Relaxed structures: PdIn2

In PdIn2, every Pd atom was replaced by Ni or Cu. Each began in the structure of PdIn2, and the atoms and the lattice relaxed within its symmetry.

NiIn2 (Fm-3m), relaxed in TM (VASP):
{"group": "Fm-3m", "cell": {"a": 6.123}, "sites": [["In", "8c", 0.25, 0.25, 0.25], ["Ni", "4a", 0, 0, 0]]}

NiIn2 (Fm-3m), relaxed in HISS (our DFT code):
{"group": "Fm-3m", "cell": {"a": 6.131}, "sites": [["In", "8c", 0.25, 0.25, 0.25], ["Ni", "4a", 0, 0, 0]]}

CuIn2 (Fm-3m), relaxed in TM (VASP):
{"group": "Fm-3m", "cell": {"a": 6.221}, "sites": [["Cu", "4a", 0, 0, 0], ["In", "8c", 0.25, 0.25, 0.25]]}

CuIn2 (Fm-3m), relaxed in HISS (our DFT code):
{"group": "Fm-3m", "cell": {"a": 6.313}, "sites": [["Cu", "4a", 0, 0, 0], ["In", "8c", 0.25, 0.25, 0.25]]}

NiIn2 (Fm-3m), held on the lattice of PdIn2, spin-polarized, relaxed in r2SCAN (our DFT code):
{"group": "Fm-3m", "cell": {"a": 6.394}, "sites": [["In", "8c", 0.25, 0.25, 0.25], ["Ni", "4a", 0, 0, 0]]}

NiIn2 (Fm-3m), held on the lattice of PdIn2, spin-polarized, relaxed in PBEsol (our DFT code):
{"group": "Fm-3m", "cell": {"a": 6.356}, "sites": [["In", "8c", 0.25, 0.25, 0.25], ["Ni", "4a", 0, 0, 0]]}

NiIn2 (Fm-3m), held on the lattice of PdIn2, spin-polarized, relaxed in LDA (GPAW):
{"group": "Fm-3m", "cell": {"a": 6.278}, "sites": [["In", "8c", 0.25, 0.25, 0.25], ["Ni", "4a", 0, 0, 0]]}

NiIn2 (Fm-3m), held on the lattice of PdIn2, spin-polarized, relaxed in TM (VASP):
{"group": "Fm-3m", "cell": {"a": 6.353}, "sites": [["In", "8c", 0.25, 0.25, 0.25], ["Ni", "4a", 0, 0, 0]]}
